Relaxed structures from a DFT study of one Kr atom in amorphous ZrO2

They can include metastable forms, forms that only their symmetry keeps from distorting, and reference structures, such as a clean host or a free molecule. Many lattices were held, and may come from another functional. Learned potentials proposed many of the starting structures, and made any amorphous part.

A cell of the film with one added Kr (1 Kr, 72 O and 36 Zr atoms), relaxed in r2SCAN+rVV10:
109
Lattice="10.782 -0.2417 0.271 -0.2384 11.3992 0.0377 0.2715 0.0354 10.8581" pbc="T T T"
Zr 9.712 2.418 0.268
Zr 7.727 9.084 0.323
O 2.625 5.653 0.444
Zr 3.781 1.014 0.587
O 3.277 2.99 0.629
Zr 0.137 10.901 0.564
O 7.638 7.03 0.846
O 5.07 7.757 0.848
O 5.675 1.767 1.234
O 5.662 4.564 1.16
Zr 0.802 4.964 1.426
Zr 2.903 7.658 1.372
O 9.51 9.194 1.354
O 1.272 9.252 1.459
O 6.679 10.29 1.772
O 9.475 0.742 1.859
O 3.754 10.953 2.017
O 1.299 0.436 2.093
Zr 6.195 6.305 2.131
Zr 7.372 0.985 2.17
O 10.26 3.158 2.181
O 9.813 5.692 2.171
O 1.315 6.817 2.315
Zr 3.934 4.026 2.373
O 3.991 6.198 2.485
Zr 10.367 7.7 2.65
O 1.969 4.358 2.945
O 3.397 8.656 3.128
Zr 5.154 9.965 3.131
O 7.428 2.812 3.193
Zr 1.968 10.307 3.264
O 4.306 2.431 3.443
O 5.774 7.856 3.501
Zr 8.877 4.32 3.642
O 7.556 5.961 3.61
Zr 10.623 1.162 3.677
O 6.345 0.339 3.841
O 8.846 8.32 3.932
O 0.582 8.903 3.88
O 5.111 4.793 4.047
O 1.602 2.203 4.171
Zr 3.876 6.811 4.434
O 9.17 -0.078 4.527
O 10.016 2.754 4.705
O 10.386 5.37 4.737
O 3.35 10.916 4.676
O 0.705 11.293 4.707
Zr 5.723 2.918 4.756
Zr 1.109 4.117 4.889
Zr 7.213 7.853 5.004
O 5.807 9.613 5.149
Zr 9.968 9.565 5.371
O 2.396 5.859 5.452
O 8.137 4.245 5.639
O 3.2 8.344 5.717
Zr 7.168 11.251 5.711
Zr 2.39 1.226 5.759
O 7.213 1.873 5.877
O 4.41 1.634 6.061
O 4.972 6.622 6.191
O 8.022 9.401 6.151
O 2.224 3.276 6.325
O 10.109 7.663 6.373
Zr 4.171 10.018 6.368
Zr 9.413 5.697 6.535
O 7.54 6.662 6.569
O 5.475 3.779 6.721
O 10.536 3.931 6.976
Zr 8.485 2.796 7.206
O 0.947 1.384 7.253
Zr 2.95 6.85 7.258
O 10.372 10.046 7.314
O 2.793 11.097 7.43
O 5.795 11.162 7.383
O 8.603 0.514 7.522
Zr 6.082 5.495 7.545
Zr 4.894 2.172 7.958
O 1.639 8.194 8.031
Zr 1.051 3.338 8.103
O 4.192 8.862 8.076
O 7.982 4.637 8.158
O 2.07 5.198 8.267
Zr 10.409 8.249 8.287
O 10 6.165 8.468
Zr 10.357 0.165 8.633
O 6.982 2.216 8.61
O 3.066 2.691 8.749
O 4.305 6.217 8.707
O 9.858 2.365 8.902
Zr 7.133 0.116 9.077
Zr 2.492 9.9 9.056
O 5.314 3.938 9.318
O 6.665 6.588 9.28
O 0.44 10.072 9.416
O 8.873 8.109 9.601
O 5.19 0.904 9.738
Zr 5.184 7.986 9.7
Zr 3.37 4.514 9.756
Zr 8.48 6.007 9.825
O 6.353 9.62 9.852
O 8.638 10.746 9.983
O 0.384 1.178 10.18
O 0.87 3.964 10.338
Kr 0.563 7.127 10.422
O 3.269 8.488 10.357
O 2.446 11.249 10.552
Zr 6.7 3.15 10.682
O 8.067 1.591 10.946
O 8.505 4.166 10.853

A cell of the film with one added Kr (1 Kr, 72 O and 36 Zr atoms), relaxed in r2SCAN+rVV10:
109
Lattice="10.782 -0.2417 0.271 -0.2384 11.3992 0.0377 0.2715 0.0354 10.8581" pbc="T T T"
Zr 9.667 2.319 0.265
Zr 7.559 9.026 0.317
Zr 3.767 0.97 0.508
O 2.555 5.556 0.522
O 3.268 2.965 0.639
Zr 0.065 10.862 0.587
O 5.49 8.012 0.882
Zr 0.448 5.155 1.11
O 7.877 7.075 1.146
O 5.58 4.625 1.169
O 5.64 1.782 1.254
O 1.233 9.261 1.339
Zr 2.622 7.658 1.403
O 9.346 9.303 1.377
O 6.653 10.335 1.694
O 9.453 0.742 1.878
O 3.739 10.924 2.005
O 1.236 0.375 2.144
O 10.191 3.208 2.085
Zr 6.237 6.335 2.079
Zr 7.347 0.939 2.16
Zr 3.606 4.362 2.15
O 1.042 6.843 2.221
O 3.987 6.374 2.369
Zr 9.997 7.629 2.447
O 9.546 5.629 2.464
O 1.781 4.411 2.904
Zr 5.146 9.839 3.027
O 3.288 8.62 3.134
O 7.431 2.718 3.276
Zr 1.837 10.22 3.283
O 5.761 7.739 3.563
Zr 10.569 1.028 3.734
Kr 4.222 1.972 3.67
Zr 9.002 4.178 3.662
O 7.149 5.343 3.686
O 0.278 8.93 3.662
O 6.315 0.165 3.765
O 4.595 4.702 4.014
O 8.596 8.009 4.057
O 1.528 2.105 4.216
O 9.049 -0.167 4.518
Zr 3.852 6.82 4.459
O 9.981 2.658 4.729
O 3.129 10.847 4.721
Zr 6.264 3.723 4.79
O 0.537 11.184 4.763
Zr 1.138 4.074 4.897
O 10.379 5.257 4.866
O 5.633 9.599 5.14
Zr 6.969 7.867 5.28
Zr 9.816 9.41 5.402
O 2.408 5.824 5.507
Zr 7.283 -0.103 5.63
O 8.07 4.222 5.704
O 3.189 8.284 5.779
Zr 2.181 1.061 5.883
O 7.006 1.934 5.903
O 5.166 6.622 6.115
O 7.874 9.405 6.208
O 2.206 3.156 6.348
O 10.178 7.606 6.441
O 4.144 1.123 6.462
Zr 4.066 10.134 6.451
Zr 9.445 5.676 6.632
O 5.428 3.872 6.731
O 7.615 6.665 6.775
O 10.501 3.839 7.012
O 0.82 1.351 7.323
Zr 8.474 2.724 7.278
Zr 2.95 6.847 7.303
O 10.241 9.944 7.359
O 2.364 10.72 7.426
O 5.81 11.062 7.381
O 8.557 0.523 7.484
Zr 6.198 5.502 7.775
Zr 4.901 2.216 7.915
Zr 1.005 3.29 8.133
O 4.176 8.858 8.122
O 8.036 4.567 8.232
O 2.112 5.134 8.243
O 1.632 7.993 8.281
Zr 10.44 8.172 8.417
O 10.111 6.107 8.526
O 6.95 2.214 8.642
Zr 10.276 0.046 8.664
O 4.349 6.224 8.716
O 3.068 2.674 8.788
O 9.783 2.301 8.947
Zr 7.096 0.103 9.051
Zr 2.441 9.753 9.164
O 5.31 3.962 9.352
O 0.375 9.992 9.474
O 6.746 6.509 9.557
O 5.15 0.881 9.687
Zr 3.342 4.484 9.722
Zr 5.234 7.946 9.743
O 8.853 8.087 9.651
O 6.33 9.609 9.732
O 8.557 10.743 9.987
Zr 8.841 6.01 10.096
O 0.364 1.108 10.177
O 0.82 3.899 10.237
O 3.362 8.355 10.445
O 2.421 11.224 10.545
Zr 6.689 3.189 10.726
O 8.012 1.577 10.966
O 8.491 4.126 10.975
O 10.617 6.413 11.123

A cell of the film with one added Kr (1 Kr, 72 O and 36 Zr atoms), relaxed in r2SCAN+rVV10:
109
Lattice="10.782 -0.2417 0.271 -0.2384 11.3992 0.0377 0.2715 0.0354 10.8581" pbc="T T T"
Zr 9.597 2.461 0.42
Zr 7.485 9.036 0.428
Zr 3.65 0.986 0.53
Zr 0.115 10.679 0.584
O 2.8 5.221 0.69
O 5.012 7.982 0.675
O 5.483 4.715 0.844
O 7.537 6.925 0.802
O 2.78 2.591 1.161
O 5.423 2.132 1.31
Zr 3.032 7.455 1.288
O 1.388 9.107 1.365
O 9.425 9.086 1.403
Zr 0.947 4.78 1.598
O 6.589 10.488 1.67
O 3.743 10.93 1.915
O 1.142 0.26 2.118
O 9.193 0.923 2.071
Zr 7.208 1.096 2.115
Zr 6.249 6.166 2.234
Zr 3.983 3.855 2.287
O 9.918 5.576 2.28
O 1.435 6.72 2.308
O 10.357 3.072 2.415
O 4.155 6.213 2.57
Zr 10.441 7.587 2.657
O 6.21 8.103 3.058
O 3.496 8.572 3.137
Zr 5.194 9.963 3.108
O 7.525 2.857 3.196
O 2.181 4.462 3.219
Zr 2.047 10.21 3.178
O 5.472 4.433 3.583
O 7.671 5.968 3.642
Zr 10.576 1.167 3.692
Zr 8.948 4.291 3.75
O 4.093 2.296 3.828
O 6.396 0.416 3.883
O 0.742 8.813 3.856
O 9.064 8.24 4.009
O 1.519 2.275 4.075
Zr 3.72 6.844 4.48
O 3.605 10.82 4.49
O 9.335 -0.164 4.619
Zr 5.875 2.768 4.719
O 0.955 11.261 4.668
O 10.499 5.293 4.833
Zr 7.272 7.872 4.893
O 9.981 2.672 4.988
Zr 1.121 4.024 5.053
O 5.907 9.571 5.097
Zr 2.85 1.281 5.216
O 5.468 6.641 5.43
Zr 10.176 9.54 5.393
O 2.363 5.874 5.635
O 8.149 4.347 5.716
Zr 7.316 11.21 5.741
O 7.41 1.861 5.813
O 3.366 8.303 5.906
O 4.734 1.485 6.194
O 8.199 9.367 6.161
O 10.386 7.672 6.439
Zr 4.309 10.104 6.401
O 2.243 2.959 6.456
O 5.429 3.891 6.47
Zr 9.527 5.743 6.608
O 7.753 6.817 6.575
O 2.702 11.228 6.855
Zr 8.568 2.821 7.186
O 10.654 3.968 7.157
Zr 6.209 5.609 7.216
Zr 2.514 7.032 7.354
O 10.503 10.207 7.351
O 5.976 10.908 7.37
O 8.606 0.57 7.557
Zr 4.816 2.498 7.937
O 4.361 6.462 7.98
O 7.985 4.705 8.133
O 1.427 8.496 8.141
O 1.318 1.167 8.259
Zr 10.158 8.407 8.336
O 3.872 9.399 8.326
Zr 1.147 3.273 8.361
O 1.982 5.332 8.402
O 6.908 2.305 8.462
O 9.931 6.31 8.539
Zr 2.022 10.504 8.572
Zr 10.214 0.249 8.826
O 9.879 2.362 8.973
Zr 7.048 0.186 9.095
O 3.169 3.118 9.054
O 5.41 4.259 9.068
O 6.532 6.734 9.08
Zr 5.076 8.132 9.502
O 0.159 10.117 9.479
Zr 3.6 5.096 9.61
O 5.138 1.184 9.681
O 8.656 8.173 9.653
Zr 8.312 6.073 9.789
O 6.213 9.754 9.893
O 8.467 10.752 10.013
O 3.28 7.295 10.073
O 2.382 11.161 10.43
O 0.691 3.916 10.483
Kr 0.449 7.021 10.499
Zr 6.608 3.247 10.557
O 10.846 0.836 10.808
O 7.871 1.636 10.906
O 8.398 4.201 10.851

A cell of the film with one added Kr (1 Kr, 72 O and 36 Zr atoms), relaxed in r2SCAN+rVV10:
109
Lattice="10.782 -0.2417 0.271 -0.2384 11.3992 0.0377 0.2715 0.0354 10.8581" pbc="T T T"
Kr 2.276 9.261 0.139
Zr 9.585 2.615 0.289
O 5.107 7.857 0.522
Zr 7.123 8.879 0.482
Zr 3.633 1.055 0.578
O 2.991 5.014 0.614
O 7.492 6.743 0.832
O 5.586 4.663 0.93
Zr 10.026 10.481 1.108
O 2.697 2.621 1.234
Zr 3.298 7.04 1.182
O 5.368 2.138 1.408
Zr 1.03 4.629 1.421
O 6.165 10.579 1.548
O 8.583 9.265 1.66
O 1.408 6.741 1.768
O 0.273 9.151 1.864
O 0.967 0.21 1.994
O 3.492 10.984 1.98
Zr 7.191 1.005 2.102
O 9.133 0.542 2.185
O 10.384 2.901 2.232
O 10.007 5.364 2.208
Zr 4.063 3.803 2.315
Zr 6.353 6.082 2.349
O 4.238 6.048 2.666
O 3.397 8.483 2.938
O 6.164 8.116 3.006
Zr 10.49 7.21 3.134
Zr 5.019 9.978 3.115
Zr 1.785 10.09 3.08
O 7.645 2.754 3.152
O 2.156 4.539 3.165
O 5.673 4.319 3.572
O 7.88 6.057 3.64
Zr 10.602 1.099 3.666
Zr 8.992 4.209 3.725
O 4.103 2.313 3.842
O 6.364 0.436 3.908
O 1.543 2.256 3.972
O 9.127 8.333 4.161
O 0.922 8.575 4.218
Zr 3.691 6.923 4.487
O 3.516 10.75 4.453
O 0.891 11.214 4.573
Zr 5.941 2.668 4.697
O 9.402 -0.104 4.829
O 10.079 2.795 4.838
O 10.5 5.512 4.776
Zr 7.275 7.933 4.881
Zr 1.166 4.072 4.952
Zr 2.83 1.244 5.122
O 5.885 9.593 5.1
O 5.511 6.613 5.31
O 2.36 5.924 5.592
Zr 10.207 9.499 5.565
O 8.196 4.345 5.685
O 7.479 1.844 5.819
Zr 7.324 11.19 5.802
O 3.384 8.337 5.872
O 4.685 1.4 6.166
O 8.175 9.375 6.237
O 2.187 2.952 6.328
Zr 4.28 10.184 6.383
O 5.5 3.793 6.455
O 7.779 6.813 6.499
Zr 9.559 5.779 6.686
O 10.385 7.675 6.678
O 2.57 11.19 6.76
O 10.658 3.995 7.059
Zr 6.252 5.575 7.108
Zr 8.574 2.849 7.197
Zr 2.52 7.111 7.368
O 5.901 11.023 7.407
O 10.565 10.143 7.543
O 8.574 0.505 7.643
O 4.396 6.406 7.8
Zr 4.918 2.4 7.92
O 8.045 4.743 8.068
O 1.203 1.197 8.15
Zr 1.151 3.268 8.209
O 2.003 5.309 8.231
O 3.82 9.283 8.191
O 1.448 8.444 8.405
O 6.992 2.326 8.453
Zr 1.923 10.62 8.526
Zr 10.226 8.355 8.631
O 10.016 6.269 8.755
Zr 10.161 0.256 8.912
O 9.877 2.419 8.911
O 3.197 3.039 8.862
O 6.576 6.742 8.941
O 5.447 4.235 9.055
Zr 7.044 0.177 9.177
Zr 5.079 8.055 9.306
Zr 3.597 4.99 9.437
O 0.141 10.207 9.727
O 3.038 0.28 9.843
O 5.355 1.395 9.849
Zr 8.299 6.044 9.822
O 8.639 8.146 9.824
O 6.098 9.731 9.762
O 3.41 7.017 9.942
O 8.412 10.744 10.154
O 0.769 3.981 10.342
Zr 6.555 3.196 10.591
O 10.719 0.927 10.826
O 8.39 4.176 10.763
O 7.904 1.666 10.978

A cell of the film (72 O and 36 Zr atoms), relaxed in r2SCAN+rVV10:
108
Lattice="10.782 -0.2417 0.271 -0.2384 11.3992 0.0377 0.2715 0.0354 10.8581" pbc="T T T"
Zr 9.581 2.535 0.363
Zr 3.685 0.965 0.547
Zr 7.257 8.889 0.496
O 5.113 7.948 0.594
O 2.867 5.154 0.658
O 7.493 6.781 0.848
O 5.472 4.643 0.874
Zr 10.369 10.576 1.001
O 2.796 2.584 1.14
Zr 3.161 7.287 1.226
O 5.446 2.061 1.391
O 0.908 9.297 1.388
Zr 0.895 4.811 1.456
O 9.089 9.027 1.513
O 6.451 10.482 1.654
O 1.307 6.836 1.768
O 3.648 10.877 1.917
O 9.244 0.654 2.036
O 1.056 0.327 2.07
Zr 7.234 1.034 2.121
O 9.889 5.586 2.206
O 10.315 3.05 2.328
Zr 3.941 3.823 2.298
Zr 6.253 6.072 2.304
O 4.148 6.135 2.613
Zr 10.341 7.642 2.595
O 6.173 8.085 3.036
O 3.4 8.515 3.026
O 2.085 4.555 3.15
Zr 5.102 9.952 3.124
Zr 1.902 10.193 3.072
O 7.627 2.765 3.193
O 5.55 4.341 3.535
Zr 10.57 1.156 3.704
O 7.694 5.974 3.681
O 4.056 2.303 3.839
Zr 8.973 4.304 3.762
O 6.364 0.418 3.891
O 0.722 8.731 3.878
O 1.52 2.282 4.032
O 9.057 8.247 4.087
Zr 3.696 6.882 4.519
O 3.54 10.782 4.461
O 0.908 11.245 4.632
O 9.349 -0.166 4.688
Zr 5.894 2.691 4.684
O 10.476 5.347 4.846
Zr 7.258 7.874 4.905
O 10.009 2.725 4.952
Zr 1.131 4.061 5.005
O 5.885 9.566 5.101
Zr 2.813 1.255 5.195
O 5.47 6.619 5.404
Zr 10.182 9.482 5.479
O 2.37 5.891 5.645
O 8.164 4.352 5.729
O 7.432 1.838 5.813
Zr 7.314 11.185 5.77
O 3.31 8.33 5.881
O 4.713 1.434 6.167
O 8.188 9.358 6.197
O 2.213 2.957 6.404
O 5.472 3.834 6.446
Zr 4.283 10.149 6.39
O 7.778 6.81 6.568
O 10.436 7.659 6.601
Zr 9.568 5.757 6.689
O 2.662 11.215 6.863
O 10.682 3.992 7.134
Zr 8.588 2.825 7.172
Zr 6.256 5.566 7.187
Zr 2.526 7.087 7.414
O 5.939 10.949 7.395
O 10.563 10.137 7.457
O 8.611 0.515 7.577
Zr 4.885 2.454 7.914
O 4.394 6.43 7.924
O 8.055 4.721 8.116
O 1.306 1.177 8.215
O 3.844 9.273 8.227
Zr 1.167 3.265 8.293
O 6.971 2.304 8.444
O 2.022 5.322 8.351
O 1.43 8.424 8.416
Zr 10.208 8.368 8.551
Zr 1.992 10.494 8.613
O 10.024 6.285 8.738
Zr 10.229 0.249 8.834
O 9.882 2.381 8.918
O 3.205 3.082 8.979
O 5.451 4.237 9.048
O 6.568 6.713 9.039
Zr 7.098 0.177 9.13
Zr 5.097 8.092 9.393
Zr 3.623 5.05 9.552
O 0.151 10.192 9.629
O 5.278 1.305 9.772
Zr 8.327 6.021 9.838
O 8.645 8.14 9.787
O 6.204 9.732 9.823
O 3.338 7.224 10.033
O 8.495 10.766 10.102
O 2.669 11.189 10.266
O 0.671 4.016 10.419
Zr 6.553 3.171 10.588
O 10.888 0.964 10.758
O 8.367 4.152 10.825
O 7.9 1.626 10.94

A cell of the film with one added Kr (1 Kr, 72 O and 36 Zr atoms), relaxed in r2SCAN+rVV10:
109
Lattice="10.8604 0.1515 -0.11 0.1508 10.7587 0.045 -0.1126 0.0447 11.4632" pbc="T T T"
O 4.845 6.211 0.055
O 10.23 8.776 0.176
Zr 8.2 9.147 0.239
O 10.601 3.091 0.323
O 0.221 0.481 0.541
Zr 10.673 5.17 0.515
Zr 6.979 5.69 0.561
Kr 2.929 3.338 0.778
Zr 3.311 7.231 1.019
O 6.712 10.304 1.038
O 6.125 3.744 1.134
O 1.757 5.842 1.229
O 7.744 7.507 1.277
Zr 4.695 10.486 1.297
O 1.76 8.795 1.646
O 8.638 4.855 1.784
O 9.039 10.211 1.841
Zr 0.808 1.777 1.971
O 10.405 6.777 1.998
O 2.757 0.684 2.05
O 4.362 8.727 2.419
Zr 10.594 8.883 2.364
O 0.354 3.966 2.559
O 6.195 6 2.659
O 5.384 1.052 2.776
Zr 7.39 0.333 2.896
O 10.075 1.679 2.967
O 7.611 2.414 3.053
Zr 8.491 6.526 3.122
O 3.231 6.738 3.066
Zr 6.097 3.854 3.232
Zr 1.286 5.836 3.254
Zr 9.361 3.568 3.437
O 4.188 3.507 3.559
Zr 3.657 1.574 3.716
O 9.162 8.352 3.677
Zr 2.541 8.929 3.689
O 6.614 9.414 3.803
O 0.791 10.201 3.762
O 1.665 2.198 4.025
O 0.955 7.683 4.047
Zr 5.34 7.537 4.061
O 7.804 4.736 4.226
O 10.145 5.624 4.313
O 3.677 10.416 4.595
O 8.738 10.836 4.701
O 7.3 7.07 4.797
Zr 10.492 0.796 4.952
O 1.883 5.185 5.156
O 9.779 2.807 5.279
O 3.569 8 5.299
Zr 7.987 8.982 5.346
O 5.086 5.944 5.368
O 6.172 3.452 5.521
O 3.672 1.892 5.809
Zr 2.041 3.215 5.806
Zr 6.984 5.337 6.06
Zr 10.694 6.242 6.18
O 9.7 7.971 6.24
O 5.936 8.75 6.191
Zr 4.601 10.272 6.392
O 5.923 0.869 6.643
O 0.827 1.677 6.573
Zr 3.398 6.331 6.59
O 10.792 10.329 6.755
O 9.066 4.959 6.892
O 3.482 4.157 7.014
Zr 5.128 2.811 7.074
O 1.502 6.965 7.124
O 8.009 9.689 7.296
Zr 9.962 3.142 7.377
O 0.853 4.232 7.365
O 7.579 6.84 7.47
O 8.716 1.6 7.708
O 3.091 10.239 7.717
O 6.126 4.637 7.854
O 4.739 7.14 8.016
Zr 9.84 9.001 8.09
Zr 1.118 0.34 8.182
Zr 6.475 8.249 8.321
Zr 7.251 0.56 8.468
O 2.99 1.922 8.493
O 10.084 6.911 8.591
O 5.531 10.038 8.64
O 2.943 5.707 8.834
O 5.732 1.901 8.899
O 0.884 8.827 9.011
O 0.456 2.243 9.079
Zr 2.235 3.707 9.056
Zr 8.354 5.561 9.055
O 9.16 3.719 9.235
Zr 1.253 6.765 9.249
Zr 4.983 5.63 9.485
O 10.343 10.796 9.474
Zr 3.899 0.277 9.599
O 7.99 9.371 9.639
O 4.235 3.791 9.908
O 6.695 6.936 9.929
O 1.946 0.203 10.092
O 0.866 4.953 10.249
Zr 9.819 1.883 10.341
O 6.775 4.54 10.301
O 7.756 1.51 10.47
Zr 6.006 2.708 10.821
O 2.035 7.672 10.846
O 8.953 5.942 10.948
Zr 0.989 9.537 11.072
O 4.018 9.503 11.155
O 4.593 1.291 11.251

A cell of the film with one added Kr (1 Kr, 72 O and 36 Zr atoms), relaxed in r2SCAN+rVV10:
109
Lattice="10.8604 0.1515 -0.11 0.1508 10.7587 0.045 -0.1126 0.0447 11.4632" pbc="T T T"
O 4.923 6.353 -0.015
O 10.155 8.823 0.197
Zr 8.151 9.281 0.292
O 0.121 0.545 0.414
O 10.025 3.08 0.393
Zr 10.341 5.091 0.449
Zr 6.936 5.78 0.544
Zr 3.61 7.694 0.769
O 6.731 10.499 1.141
O 6.172 3.808 1.204
O 7.723 7.607 1.293
Kr 3.304 4.404 1.437
Zr 4.727 10.703 1.391
Zr 0.932 1.911 1.623
O 1.768 9.1 1.564
O 8.61 4.954 1.796
O 10.629 6.776 1.841
O 9.077 10.319 1.891
O 2.805 0.941 2.061
Zr 10.628 8.97 2.33
O 0.448 4.064 2.356
O 2.877 6.907 2.535
O 4.449 8.849 2.455
O 6.208 6.109 2.68
O 5.401 1.12 2.908
Zr 7.456 0.442 2.958
O 10.285 1.793 2.958
O 7.7 2.491 3.056
Zr 8.531 6.585 3.112
Zr 6.187 3.929 3.297
Zr 1.278 5.852 3.251
Zr 9.472 3.589 3.394
O 9.237 8.388 3.632
Zr 2.537 8.958 3.598
Zr 3.618 1.669 3.838
O 6.726 9.488 3.839
O 0.833 10.202 3.773
O 4.355 3.52 3.858
O 0.968 7.707 4.024
Zr 5.505 7.719 4.085
O 1.731 2.391 4.23
O 7.883 4.823 4.201
O 10.22 5.638 4.246
O 3.664 10.437 4.606
O 8.854 10.885 4.718
O 7.428 7.164 4.796
Zr 10.628 0.917 4.874
O 3.604 7.868 5.023
O 1.917 5.247 5.143
O 9.73 2.838 5.267
O 5.242 6.017 5.305
Zr 8.1 9.056 5.378
O 6.406 3.49 5.576
O 3.773 1.854 5.968
Zr 2.137 3.294 6.039
Zr 7.089 5.42 6.038
O 5.912 8.817 6.146
Zr 10.796 6.21 6.181
O 9.789 7.978 6.167
Zr 3.475 6.359 6.432
Zr 4.649 10.448 6.407
O 6.089 0.931 6.643
O 0.823 1.739 6.606
O 10.915 10.331 6.715
O 3.73 4.32 6.898
O 9.076 5.019 6.851
Zr 5.288 2.877 7.053
O 1.605 6.916 7.178
O 0.786 4.3 7.323
Zr 9.953 3.182 7.356
O 7.582 6.946 7.43
O 8.086 9.647 7.395
O 3.083 10.359 7.662
O 8.759 1.624 7.891
O 6.271 4.69 7.899
O 4.626 7.098 8.001
Zr 10.005 8.98 7.962
Zr 1.118 0.397 8.187
Zr 6.397 8.271 8.32
Zr 7.233 0.549 8.519
O 10.12 6.887 8.53
O 5.434 10.093 8.533
O 2.918 2.011 8.569
O 5.689 1.923 8.926
Zr 8.263 5.598 8.989
O 0.966 8.75 9.036
O 0.377 2.236 9.075
O 9.149 3.815 9.213
O 2.872 5.486 9.161
Zr 1.265 6.683 9.291
Zr 4.94 5.541 9.447
O 10.32 10.699 9.432
Zr 3.894 0.411 9.551
Zr 2.159 3.513 9.768
O 6.616 6.906 9.813
O 7.617 9.475 9.788
O 2.001 0.105 10.084
O 4.283 3.74 10.19
Zr 9.705 1.891 10.274
O 6.758 4.543 10.337
O 7.692 1.464 10.481
O 0.67 5.06 10.463
Zr 6.008 2.743 10.915
O 8.756 6.061 10.924
O 1.939 7.579 11.011
Zr 0.883 9.557 11.027
O 4.555 1.324 11.275
O 4.141 9.478 11.276
O 1.732 2.7 11.448

A cell of the film with one added Kr (1 Kr, 72 O and 36 Zr atoms), relaxed in r2SCAN+rVV10:
109
Lattice="10.8604 0.1515 -0.11 0.1508 10.7587 0.045 -0.1126 0.0447 11.4632" pbc="T T T"
O 10.279 8.867 0.238
O 2.04 2.945 0.302
Zr 8.291 9.306 0.294
O 3.303 9.496 0.291
O 0.274 0.539 0.426
O 10.068 3.028 0.38
Zr 10.329 5.067 0.488
Zr 6.927 5.707 0.498
Zr 3.445 7.387 0.938
O 6.128 3.752 1.166
O 7.813 7.59 1.237
O 6.704 10.421 1.222
Zr 4.593 10.63 1.431
Zr 0.924 1.953 1.659
O 8.577 4.87 1.773
O 10.558 6.695 1.92
O 1.692 8.741 1.858
O 9.085 10.298 1.932
O 2.714 0.872 2.14
O 0.387 4.005 2.402
O 2.862 6.19 2.353
Zr 10.618 8.888 2.372
O 4.355 8.643 2.511
O 6.224 6.1 2.612
O 5.31 1.075 2.903
Zr 7.37 0.392 2.961
O 10.322 1.756 3.039
O 7.654 2.443 3.029
Zr 8.534 6.534 3.07
Zr 6.135 3.948 3.211
Zr 9.419 3.516 3.445
Zr 1.246 5.668 3.365
O 4.241 3.608 3.544
O 9.262 8.307 3.7
Zr 3.559 1.773 3.819
Zr 2.458 8.991 3.762
O 6.675 9.445 3.887
O 0.744 10.111 3.929
Zr 5.496 7.682 4.08
O 7.856 4.803 4.153
O 1.035 7.538 4.151
O 10.185 5.541 4.326
O 1.733 2.482 4.368
O 3.632 10.47 4.612
O 8.787 10.835 4.722
O 7.423 7.122 4.765
Zr 10.501 0.863 4.968
O 3.596 7.821 5.006
O 9.582 2.771 5.33
O 1.952 5.178 5.261
O 5.243 5.988 5.294
O 6.33 3.493 5.424
Zr 8.145 8.979 5.386
O 3.853 1.913 5.903
Zr 7.109 5.395 5.979
Zr 2.157 3.235 6.243
Zr 10.802 6.253 6.196
O 5.836 8.743 6.158
O 9.789 7.974 6.299
Zr 4.707 10.47 6.33
Zr 3.457 6.324 6.412
O 6.133 0.952 6.588
O 0.725 1.726 6.656
O 10.769 10.309 6.819
O 9.068 5.023 6.876
Zr 5.359 2.911 6.986
O 3.808 4.353 6.98
O 1.632 6.894 7.242
O 8.009 9.665 7.307
Zr 9.946 3.198 7.39
O 0.741 4.317 7.384
O 7.572 6.949 7.363
O 3.099 10.506 7.571
O 6.353 4.629 7.839
O 8.797 1.569 7.936
O 4.592 7.029 8.03
Zr 1.018 0.36 8.188
Zr 6.341 8.202 8.2
Zr 9.839 8.983 8.22
O 2.844 2.252 8.347
Zr 7.241 0.519 8.467
O 5.453 10.138 8.484
O 10.064 6.903 8.641
O 5.726 1.957 8.875
Zr 8.242 5.547 8.965
O 0.984 8.749 9.12
Zr 3.868 0.738 9.249
O 0.393 2.248 9.168
O 9.09 3.741 9.219
O 2.834 5.426 9.292
Zr 1.222 6.673 9.318
Zr 4.909 5.396 9.432
O 10.396 10.718 9.495
O 8.026 9.31 9.632
O 6.609 6.726 9.698
Zr 2.087 3.556 9.929
O 2.079 0.267 9.975
O 4.247 3.569 10.214
Zr 9.682 1.836 10.28
O 6.726 4.413 10.32
O 0.577 5 10.432
O 7.663 1.298 10.501
O 8.725 5.958 10.922
Kr 5.486 8.806 10.856
Zr 5.972 2.637 10.957
O 1.833 7.414 11.109
Zr 1.172 9.575 11.122
O 4.592 1.06 11.184
O 4.746 6.195 11.431
